Relaxed surfaces of Co5Mg2B4 (Pbam)

Miller indices refer to the conventional cell with roughly a = 9.3 Å, b = 7.8 Å, c = 2.9 Å. A slab's termination, or an adsorbate's site, needn't be the most stable one. Unless it was free, the lattice is the bulk crystal's, which may come from another functional.

A (010) slab (16 B, 20 Co and 8 Mg atoms, net moment 5.1 μB), relaxed in RPBE:
44
Lattice="2.7564 0 0 0 9.3694 0 0 0 29.5796" pbc="T T F"
Mg 1.378 7.392 7.037
B 1.378 1.06 7.513
Co 0 5.088 7.618
Co 0 2.461 7.675
B 1.378 3.837 8.304
Co 0 9.309 8.365
B 1.378 5.513 8.985
Co 0 7.006 9.303
B 1.378 8.476 9.73
Mg 1.378 1.725 9.858
Co 0 4.257 10.062
Co 0 8.955 11.268
Mg 1.378 6.432 11.366
B 1.378 3.74 11.547
Co 0 2.244 11.957
B 1.378 0.83 12.421
Co 0 4.692 12.738
B 1.378 8.549 12.971
Co 0 7.136 13.451
B 1.378 5.64 13.931
Co 0 0.438 14.101
Mg 1.378 2.967 14.068
Co 0 5.123 15.478
Mg 1.378 7.652 15.511
B 1.378 0.955 15.648
Co 0 2.452 16.129
B 1.378 3.864 16.608
Co 0 0.007 16.841
B 1.378 5.515 17.159
Co 0 6.929 17.622
B 1.378 8.425 18.032
Mg 1.378 1.747 18.213
Co 0 4.27 18.311
Co 0 8.942 19.517
Mg 1.378 6.409 19.721
B 1.378 3.791 19.85
Co 0 2.321 20.276
B 1.378 0.828 20.595
Co 0 4.624 21.215
B 1.378 8.521 21.275
Co 0 7.146 21.905
Co 0 0.403 21.962
B 1.378 5.744 22.066
Mg 1.378 2.708 22.542

A (010) slab with H added as an adsorbate (48 B, 60 Co, 1 H and 24 Mg atoms, net moment 14.7 μB), relaxed in RPBE with the first 66 atoms held:
133
Lattice="8.2693 0 0 0 9.3694 0 0 0 29.5796" pbc="T T F"
Mg 1.378 7.392 5.787
Mg 4.135 7.392 5.787
Mg 6.891 7.392 5.787
B 1.378 1.06 6.263
B 4.135 1.06 6.263
B 6.891 1.06 6.263
Co 0 2.461 6.425
Co 2.756 2.461 6.425
Co 5.513 2.461 6.425
Co 0 5.088 6.368
Co 2.756 5.088 6.368
Co 5.513 5.088 6.368
B 1.378 3.837 7.054
B 4.135 3.837 7.054
B 6.891 3.837 7.054
Co 0 9.309 7.115
Co 2.756 9.309 7.115
Co 5.513 9.309 7.115
B 1.378 5.513 7.735
B 4.135 5.513 7.735
B 6.891 5.513 7.735
Co 0 7.006 8.053
Co 2.756 7.006 8.053
Co 5.513 7.006 8.053
B 1.378 8.476 8.48
B 4.135 8.476 8.48
B 6.891 8.476 8.48
Mg 1.378 1.725 8.608
Mg 4.135 1.725 8.608
Mg 6.891 1.725 8.608
Co 0 4.257 8.812
Co 2.756 4.257 8.812
Co 5.513 4.257 8.812
Co 0 8.955 10.018
Co 2.756 8.955 10.018
Co 5.513 8.955 10.018
Mg 1.378 6.432 10.116
Mg 4.135 6.432 10.116
Mg 6.891 6.432 10.116
B 1.378 3.74 10.297
B 4.135 3.74 10.297
B 6.891 3.74 10.297
Co 0 2.244 10.707
Co 2.756 2.244 10.707
Co 5.513 2.244 10.707
B 1.378 0.83 11.171
B 4.135 0.83 11.171
B 6.891 0.83 11.171
Co 0 4.692 11.488
Co 2.756 4.692 11.488
Co 5.513 4.692 11.488
B 1.378 8.549 11.721
B 4.135 8.549 11.721
B 6.891 8.549 11.721
Co 0 7.136 12.201
Co 2.756 7.136 12.201
Co 5.513 7.136 12.201
B 1.378 5.64 12.681
B 4.135 5.64 12.681
B 6.891 5.64 12.681
Mg 1.378 2.967 12.818
Mg 4.135 2.967 12.818
Mg 6.891 2.967 12.818
Co 0 0.438 12.851
Co 2.756 0.438 12.851
Co 5.513 0.438 12.851
Co 0 5.122 14.227
Co 2.757 5.122 14.227
Co 5.513 5.123 14.227
Mg 1.378 7.652 14.261
Mg 4.135 7.652 14.262
Mg 6.891 7.652 14.262
B 1.378 0.956 14.399
B 4.136 0.955 14.398
B 6.89 0.955 14.398
Co 2.759 2.451 14.877
Co 5.513 2.452 14.881
Co 8.267 2.451 14.877
B 1.378 3.865 15.356
B 4.136 3.864 15.359
B 6.89 3.864 15.359
Co -0.001 0.007 15.595
Co 2.757 0.007 15.595
Co 5.513 0.008 15.594
B 1.378 5.516 15.908
B 4.134 5.516 15.907
B 6.891 5.516 15.907
Co 2.757 6.93 16.373
Co 5.513 6.928 16.373
Co 8.268 6.93 16.373
B 1.378 8.42 16.771
B 4.14 8.426 16.789
B 6.886 8.426 16.789
Mg 1.378 1.762 16.948
Mg 4.136 1.741 16.966
Mg 6.89 1.741 16.966
Co 2.758 4.273 17.061
Co 5.513 4.27 17.06
Co 8.267 4.273 17.061
Co -0.001 8.947 18.279
Co 2.757 8.947 18.279
Co 5.513 8.941 18.281
Mg 1.378 6.378 18.462
Mg 4.134 6.417 18.471
Mg 6.892 6.417 18.471
B 1.378 3.797 18.606
B 4.135 3.788 18.599
B 6.89 3.788 18.599
Co 2.758 2.322 19.018
Co 5.513 2.314 19.023
Co 8.267 2.322 19.018
B 1.378 0.828 19.265
B 4.119 0.836 19.389
B 6.906 0.836 19.389
Co 5.513 4.63 19.949
B 1.378 8.472 19.903
Co 2.758 4.62 19.978
Co 8.267 4.62 19.978
B 4.107 8.546 20.061
B 6.918 8.546 20.061
Co 5.513 7.163 20.64
Co 0.097 0.396 20.729
Co 2.659 0.396 20.729
Co 5.513 0.4 20.72
Co 0.012 7.139 20.651
Co 2.744 7.139 20.651
B 1.378 5.734 20.84
B 4.142 5.756 20.803
B 6.884 5.756 20.803
Mg 1.378 2.739 21.253
Mg 4.142 2.703 21.272
Mg 6.884 2.703 21.272
H 1.378 0.705 21.86

A (010) slab with H added as an adsorbate (48 B, 60 Co, 1 H and 24 Mg atoms, net moment 15.1 μB), relaxed in RPBE with the first 66 atoms held:
133
Lattice="8.2693 0 0 0 9.3694 0 0 0 29.5796" pbc="T T F"
Mg 1.378 7.392 5.787
Mg 4.135 7.392 5.787
Mg 6.891 7.392 5.787
B 1.378 1.06 6.263
B 4.135 1.06 6.263
B 6.891 1.06 6.263
Co 0 2.461 6.425
Co 2.756 2.461 6.425
Co 5.513 2.461 6.425
Co 0 5.088 6.368
Co 2.756 5.088 6.368
Co 5.513 5.088 6.368
B 1.378 3.837 7.054
B 4.135 3.837 7.054
B 6.891 3.837 7.054
Co 0 9.309 7.115
Co 2.756 9.309 7.115
Co 5.513 9.309 7.115
B 1.378 5.513 7.735
B 4.135 5.513 7.735
B 6.891 5.513 7.735
Co 0 7.006 8.053
Co 2.756 7.006 8.053
Co 5.513 7.006 8.053
B 1.378 8.476 8.48
B 4.135 8.476 8.48
B 6.891 8.476 8.48
Mg 1.378 1.725 8.608
Mg 4.135 1.725 8.608
Mg 6.891 1.725 8.608
Co 0 4.257 8.812
Co 2.756 4.257 8.812
Co 5.513 4.257 8.812
Co 0 8.955 10.018
Co 2.756 8.955 10.018
Co 5.513 8.955 10.018
Mg 1.378 6.432 10.116
Mg 4.135 6.432 10.116
Mg 6.891 6.432 10.116
B 1.378 3.74 10.297
B 4.135 3.74 10.297
B 6.891 3.74 10.297
Co 0 2.244 10.707
Co 2.756 2.244 10.707
Co 5.513 2.244 10.707
B 1.378 0.83 11.171
B 4.135 0.83 11.171
B 6.891 0.83 11.171
Co 0 4.692 11.488
Co 2.756 4.692 11.488
Co 5.513 4.692 11.488
B 1.378 8.549 11.721
B 4.135 8.549 11.721
B 6.891 8.549 11.721
Co 0 7.136 12.201
Co 2.756 7.136 12.201
Co 5.513 7.136 12.201
B 1.378 5.64 12.681
B 4.135 5.64 12.681
B 6.891 5.64 12.681
Mg 1.378 2.967 12.818
Mg 4.135 2.967 12.818
Mg 6.891 2.967 12.818
Co 0 0.438 12.851
Co 2.756 0.438 12.851
Co 5.513 0.438 12.851
Co 0 5.122 14.225
Co 2.756 5.124 14.228
Co 5.513 5.124 14.228
Mg 1.377 7.653 14.262
Mg 4.135 7.653 14.261
Mg 6.892 7.653 14.262
B 1.377 0.956 14.398
B 4.135 0.956 14.398
B 6.892 0.956 14.398
Co 0 2.451 14.876
Co 2.758 2.453 14.878
Co 5.512 2.453 14.878
B 1.378 3.866 15.357
B 4.135 3.866 15.359
B 6.891 3.866 15.357
Co 0 0.006 15.601
Co 2.754 0.008 15.591
Co 5.515 0.008 15.591
B 1.379 5.518 15.906
B 4.135 5.518 15.909
B 6.891 5.518 15.906
Co 0 6.934 16.378
Co 2.754 6.931 16.372
Co 5.516 6.931 16.372
B 1.374 8.427 16.787
B 4.135 8.426 16.779
B 6.895 8.427 16.787
Mg 4.135 1.747 16.961
Mg 1.382 1.75 16.954
Mg 6.887 1.75 16.954
Co 0 4.282 17.057
Co 2.757 4.274 17.058
Co 5.512 4.274 17.058
Co 2.756 8.936 18.263
Co 5.514 8.936 18.263
Co 0 8.963 18.323
Mg 1.379 6.409 18.473
Mg 4.135 6.402 18.466
Mg 6.89 6.409 18.473
B 1.378 3.797 18.599
B 4.135 3.799 18.601
B 6.892 3.797 18.599
Co 0 2.324 18.993
Co 2.756 2.326 19.017
Co 5.513 2.326 19.017
B 1.388 0.841 19.343
B 4.135 0.833 19.339
B 6.882 0.841 19.343
Co 0 4.619 19.971
Co 2.754 4.624 19.973
Co 5.515 4.624 19.973
B 1.371 8.529 20.019
B 4.135 8.521 20.008
B 6.898 8.529 20.019
Co 2.757 7.15 20.643
Co 5.512 7.15 20.643
Co 0 0.44 20.747
Co 2.76 0.397 20.701
Co 5.509 0.397 20.701
Co 0 7.146 20.654
B 1.378 5.746 20.819
B 6.891 5.746 20.819
B 4.135 5.75 20.814
Mg 1.382 2.7 21.256
Mg 4.135 2.703 21.293
Mg 6.888 2.7 21.256
H 0 1.319 22.102

A (010) slab with S added as an adsorbate (48 B, 60 Co, 24 Mg and 1 S atoms, net moment 14.6 μB), relaxed in RPBE with the first 66 atoms held:
133
Lattice="8.2693 0 0 0 9.3694 0 0 0 29.5796" pbc="T T F"
Mg 1.378 7.392 5.787
Mg 4.135 7.392 5.787
Mg 6.891 7.392 5.787
B 1.378 1.06 6.263
B 4.135 1.06 6.263
B 6.891 1.06 6.263
Co 0 2.461 6.425
Co 2.756 2.461 6.425
Co 5.513 2.461 6.425
Co 0 5.088 6.368
Co 2.756 5.088 6.368
Co 5.513 5.088 6.368
B 1.378 3.837 7.054
B 4.135 3.837 7.054
B 6.891 3.837 7.054
Co 0 9.309 7.115
Co 2.756 9.309 7.115
Co 5.513 9.309 7.115
B 1.378 5.513 7.735
B 4.135 5.513 7.735
B 6.891 5.513 7.735
Co 0 7.006 8.053
Co 2.756 7.006 8.053
Co 5.513 7.006 8.053
B 1.378 8.476 8.48
B 4.135 8.476 8.48
B 6.891 8.476 8.48
Mg 1.378 1.725 8.608
Mg 4.135 1.725 8.608
Mg 6.891 1.725 8.608
Co 0 4.257 8.812
Co 2.756 4.257 8.812
Co 5.513 4.257 8.812
Co 0 8.955 10.018
Co 2.756 8.955 10.018
Co 5.513 8.955 10.018
Mg 1.378 6.432 10.116
Mg 4.135 6.432 10.116
Mg 6.891 6.432 10.116
B 1.378 3.74 10.297
B 4.135 3.74 10.297
B 6.891 3.74 10.297
Co 0 2.244 10.707
Co 2.756 2.244 10.707
Co 5.513 2.244 10.707
B 1.378 0.83 11.171
B 4.135 0.83 11.171
B 6.891 0.83 11.171
Co 0 4.692 11.488
Co 2.756 4.692 11.488
Co 5.513 4.692 11.488
B 1.378 8.549 11.721
B 4.135 8.549 11.721
B 6.891 8.549 11.721
Co 0 7.136 12.201
Co 2.756 7.136 12.201
Co 5.513 7.136 12.201
B 1.378 5.64 12.681
B 4.135 5.64 12.681
B 6.891 5.64 12.681
Mg 1.378 2.967 12.818
Mg 4.135 2.967 12.818
Mg 6.891 2.967 12.818
Co 0 0.438 12.851
Co 2.756 0.438 12.851
Co 5.513 0.438 12.851
Co 0 5.122 14.231
Co 2.758 5.124 14.226
Co 5.511 5.124 14.226
Mg 1.378 7.659 14.26
Mg 4.135 7.66 14.259
Mg 6.891 7.659 14.26
B 1.378 0.958 14.4
B 4.135 0.958 14.398
B 6.892 0.958 14.4
Co 0 2.455 14.881
Co 2.76 2.455 14.882
Co 5.509 2.455 14.882
B 1.383 3.867 15.355
B 4.135 3.865 15.362
B 6.886 3.867 15.355
Co 0 0.011 15.6
Co 2.757 0.014 15.594
Co 5.513 0.014 15.594
B 1.384 5.523 15.9
B 4.135 5.519 15.909
B 6.885 5.523 15.9
Co 0 6.939 16.369
Co 2.759 6.934 16.367
Co 5.511 6.934 16.367
B 1.382 8.43 16.781
B 4.135 8.433 16.785
B 6.887 8.43 16.781
Mg 4.135 1.746 16.982
Mg 1.379 1.752 16.964
Mg 6.89 1.752 16.964
Co 0 4.285 17.036
Co 2.761 4.271 17.061
Co 5.508 4.271 17.061
Co 0 8.957 18.299
Co 2.757 8.952 18.273
Co 5.512 8.952 18.273
Mg 1.382 6.403 18.454
Mg 4.135 6.417 18.465
Mg 6.888 6.403 18.454
B 1.375 3.787 18.587
B 4.135 3.785 18.599
B 6.894 3.787 18.587
Co 0 2.317 19.034
Co 2.738 2.322 19.049
Co 5.531 2.322 19.049
B 1.377 0.834 19.343
B 6.892 0.834 19.343
B 4.135 0.842 19.398
Co 0 4.642 19.908
Co 2.754 4.627 19.96
Co 5.515 4.627 19.96
B 1.381 8.499 19.955
B 6.888 8.499 19.955
B 4.135 8.526 20.05
Co 0 7.135 20.639
Co 2.755 7.142 20.643
Co 5.514 7.142 20.643
Co 0 0.349 20.735
Co 2.734 0.372 20.725
Co 5.536 0.372 20.725
B 1.373 5.738 20.804
B 4.135 5.745 20.796
B 6.896 5.738 20.804
Mg 4.135 2.695 21.258
Mg 1.374 2.844 21.339
Mg 6.895 2.844 21.339
S 0 1.356 22.719

A (010) slab with S added as an adsorbate (48 B, 60 Co, 24 Mg and 1 S atoms, net moment 14.4 μB), relaxed in RPBE with the first 66 atoms held:
133
Lattice="8.2693 0 0 0 9.3694 0 0 0 29.5796" pbc="T T F"
Mg 1.378 7.392 5.787
Mg 4.135 7.392 5.787
Mg 6.891 7.392 5.787
B 1.378 1.06 6.263
B 4.135 1.06 6.263
B 6.891 1.06 6.263
Co 0 2.461 6.425
Co 2.756 2.461 6.425
Co 5.513 2.461 6.425
Co 0 5.088 6.368
Co 2.756 5.088 6.368
Co 5.513 5.088 6.368
B 1.378 3.837 7.054
B 4.135 3.837 7.054
B 6.891 3.837 7.054
Co 0 9.309 7.115
Co 2.756 9.309 7.115
Co 5.513 9.309 7.115
B 1.378 5.513 7.735
B 4.135 5.513 7.735
B 6.891 5.513 7.735
Co 0 7.006 8.053
Co 2.756 7.006 8.053
Co 5.513 7.006 8.053
B 1.378 8.476 8.48
B 4.135 8.476 8.48
B 6.891 8.476 8.48
Mg 1.378 1.725 8.608
Mg 4.135 1.725 8.608
Mg 6.891 1.725 8.608
Co 0 4.257 8.812
Co 2.756 4.257 8.812
Co 5.513 4.257 8.812
Co 0 8.955 10.018
Co 2.756 8.955 10.018
Co 5.513 8.955 10.018
Mg 1.378 6.432 10.116
Mg 4.135 6.432 10.116
Mg 6.891 6.432 10.116
B 1.378 3.74 10.297
B 4.135 3.74 10.297
B 6.891 3.74 10.297
Co 0 2.244 10.707
Co 2.756 2.244 10.707
Co 5.513 2.244 10.707
B 1.378 0.83 11.171
B 4.135 0.83 11.171
B 6.891 0.83 11.171
Co 0 4.692 11.488
Co 2.756 4.692 11.488
Co 5.513 4.692 11.488
B 1.378 8.549 11.721
B 4.135 8.549 11.721
B 6.891 8.549 11.721
Co 0 7.136 12.201
Co 2.756 7.136 12.201
Co 5.513 7.136 12.201
B 1.378 5.64 12.681
B 4.135 5.64 12.681
B 6.891 5.64 12.681
Mg 1.378 2.967 12.818
Mg 4.135 2.967 12.818
Mg 6.891 2.967 12.818
Co 0 0.438 12.851
Co 2.756 0.438 12.851
Co 5.513 0.438 12.851
Co 2.758 5.12 14.229
Co 5.513 5.124 14.222
Co 8.268 5.12 14.229
Mg 1.378 7.656 14.26
Mg 4.135 7.656 14.26
Mg 6.891 7.656 14.26
B 1.378 0.955 14.399
B 4.135 0.954 14.398
B 6.891 0.954 14.398
Co 2.76 2.451 14.878
Co 5.513 2.451 14.882
Co 8.265 2.451 14.878
B 1.378 3.865 15.353
B 4.139 3.863 15.357
B 6.887 3.863 15.357
Co 2.757 0.008 15.599
Co 5.513 0.011 15.596
Co 8.268 0.008 15.599
B 1.378 5.521 15.9
B 4.142 5.516 15.904
B 6.883 5.516 15.904
Co 2.76 6.933 16.369
Co 5.513 6.929 16.371
Co 8.265 6.933 16.369
B 1.378 8.42 16.772
B 4.141 8.428 16.788
B 6.885 8.428 16.788
Mg 1.378 1.76 16.946
Mg 4.135 1.741 16.974
Mg 6.89 1.741 16.974
Co 2.76 4.279 17.047
Co 8.266 4.279 17.047
Co 5.513 4.259 17.065
Co 5.513 8.943 18.278
Co 2.761 8.957 18.291
Co 8.265 8.957 18.291
Mg 1.378 6.368 18.447
Mg 4.138 6.413 18.466
Mg 6.888 6.413 18.466
B 1.378 3.788 18.586
B 4.139 3.771 18.592
B 6.886 3.771 18.592
Co 0.016 2.314 19.03
Co 2.74 2.314 19.03
Co 5.513 2.293 19.039
B 1.378 0.827 19.277
B 4.109 0.827 19.411
B 6.917 0.827 19.411
Co 2.785 4.62 19.94
Co 8.241 4.62 19.94
B 1.378 8.436 19.861
Co 5.513 4.608 19.958
B 4.098 8.521 20.038
B 6.927 8.521 20.038
Co 5.513 7.15 20.633
Co 5.513 0.361 20.717
Co 0.013 7.113 20.652
Co 2.743 7.113 20.652
Co 0.117 0.341 20.751
Co 2.64 0.341 20.751
B 1.378 5.709 20.806
B 4.147 5.74 20.803
B 6.879 5.74 20.803
Mg 4.127 2.652 21.279
Mg 6.898 2.652 21.279
Mg 1.378 2.997 21.301
S 1.378 0.958 22.564
